Relaxed point defects in CuInSnSe4 (I-4)

Each is one defect in a periodic cell, named by the atoms that it adds and removes. Nearby atoms may have rearranged, and its site needn't be the most stable one. Unless it was free, the lattice is the bulk crystal's, which may come from another functional.

One interstitial Cu atom (Cu9In8Se32Sn8, charge -1), relaxed in r2SCAN:
57
Lattice="-11.5549 0 0 0 -11.5549 0 -5.7774 -5.7774 11.3525" pbc="T T T"
Se -7.582 -10.584 1.407
Se -1.402 -10.26 1.418
Se -10.133 -7.059 1.421
Se -4.242 -6.919 1.396
Se -1.567 -4.615 1.409
Se -7.213 -4.476 1.418
Se -4.382 -1.278 1.419
Se -9.767 -0.946 1.403
Sn -5.924 -8.722 2.581
Sn -11.522 -2.727 2.581
Sn -11.551 -8.659 2.835
Sn -5.808 -2.871 2.83
Cu -2.923 -5.762 3.002
Se -4.205 -10.074 4.115
Se -9.974 -4.288 4.112
Se -13.219 -12.949 4.168
Se -7.441 -7.174 4.151
Se -7.384 -12.994 4.253
Se -9.996 -10.074 4.296
Se -13.15 -7.238 4.334
Se -4.23 -4.277 4.356
In -5.733 -11.48 5.629
Cu -14.398 -14.33 5.722
In -11.659 -11.574 5.673
Cu -3.004 -8.734 5.703
Cu -8.662 -8.579 5.675
In -5.913 -5.846 5.704
In -11.472 -5.647 5.669
Cu -8.722 -2.913 5.656
Se -10.143 -13.159 7.114
Se -7.232 -9.911 7.103
Se -4.379 -7.394 7.143
Se -13.004 -4.124 7.138
Se -4.361 -13.102 7.162
Se -13.047 -9.934 7.169
Se -10.115 -7.326 7.156
Se -7.277 -4.151 7.164
Sn -8.669 -11.55 8.453
Sn -14.453 -5.772 8.47
Sn -14.48 -11.524 8.582
Sn -8.697 -5.743 8.595
Se -16.118 -15.807 9.698
Se -10.312 -10.038 9.73
Se -12.786 -7.272 9.724
Se -7.03 -13.039 9.765
Se -12.863 -12.994 9.947
Se -10.32 -15.843 9.98
Se -16.084 -10.043 9.953
Se -7.069 -7.204 9.967
Cu -17.209 -17.275 11.307
In -14.505 -14.536 11.319
In -8.618 -14.378 11.346
Cu -5.823 -11.61 11.298
Cu -11.514 -11.444 11.28
In -8.733 -8.716 11.333
In -14.404 -8.555 11.331
Cu -11.686 -5.81 11.327
